Relaxed crystal structures

CuWO4 (P2/c), relaxed in r2SCAN:
{"group": "P2/c", "cell": {"a": 4.684, "b": 5.508, "c": 5.075, "beta": 95.3}, "sites": [["Cu", "2e", 0, 0.1641, 0.25], ["W", "2f", 0.5, 0.6853, 0.25], ["O", "4g", 0.2495, 0.1089, 0.8691], ["O", "4g", 0.2804, 0.3924, 0.4205]]}

Na2W3O9 (P-3m1), relaxed in r2SCAN:
{"group": "P-3m1", "cell": {"a": 5.44, "c": 6.664}, "sites": [["Na", "2d", "1/3", "2/3", 0.1718], ["W", "1a", 0, 0, 0], ["W", "2d", "1/3", "2/3", 0.6637], ["O", "3f", 0.5, 0, 0.5], ["O", "6i", 0.1682, 0.8318, 0.8365]]}

Li4MnNbW2O12 (P1), relaxed in r2SCAN:
{"group": "P1", "cell": {"a": 5.037, "b": 5.359, "c": 7.573, "alpha": 94.86, "beta": 90.82, "gamma": 89.98}, "sites": [["Li", "1a", 0, 0, 0], ["Li", "1a", 0.0022, 0.0192, 0.46], ["Li", "1a", 0.5047, 0.4772, -0.0023], ["Li", "1a", 0.5121, 0.4653, 0.4717], ["Mn", "1a", 0.504, 0.0636, 0.1951], ["Nb", "1a", 0.0031, 0.547, 0.7164], ["W", "1a", 0.0149, 0.5699, 0.2123], ["W", "1a", 0.4966, 0.0437, 0.6925], ["O", "1a", 0.1306, 0.5922, 0.4411], ["O", "1a", 0.1841, 0.8992, 0.7535], ["O", "1a", 0.2046, 0.2791, 0.1311], ["O", "1a", 0.3023, 0.7694, 0.1298], ["O", "1a", 0.3307, 0.3997, 0.7551], ["O", "1a", 0.3783, 0.1073, 0.4631], ["O", "1a", 0.6374, 0.0944, 0.9174], ["O", "1a", 0.6876, 0.7648, 0.6187], ["O", "1a", 0.7063, 0.3822, 0.2426], ["O", "1a", 0.8143, 0.2663, 0.6186], ["O", "1a", 0.8176, 0.8792, 0.2401], ["O", "1a", 0.8779, 0.5802, 0.945]]}

Zn3WO6 (R3), relaxed in r2SCAN:
{"group": "R3", "cell": {"a": 5.177, "c": 13.873}, "sites": [["Zn", "3a", 0, 0, 0], ["Zn", "3a", 0, 0, 0.4687], ["Zn", "3a", 0, 0, 0.7161], ["W", "3a", 0, 0, 0.2118], ["O", "9b", 0.0114, 0.3673, 0.9427], ["O", "9b", 0.0493, 0.6797, 0.7799]]}

NaTaO3 (Pnma), no spin, relaxed in r2SCAN:
{"group": "Pnma", "cell": {"a": 5.522, "b": 7.771, "c": 5.456}, "sites": [["Na", "4c", 0.0257, 0.25, 0.9954], ["Ta", "4b", 0, 0, 0.5], ["O", "4c", 0.4861, 0.25, 0.0691], ["O", "8d", 0.287, 0.0353, 0.712]]}
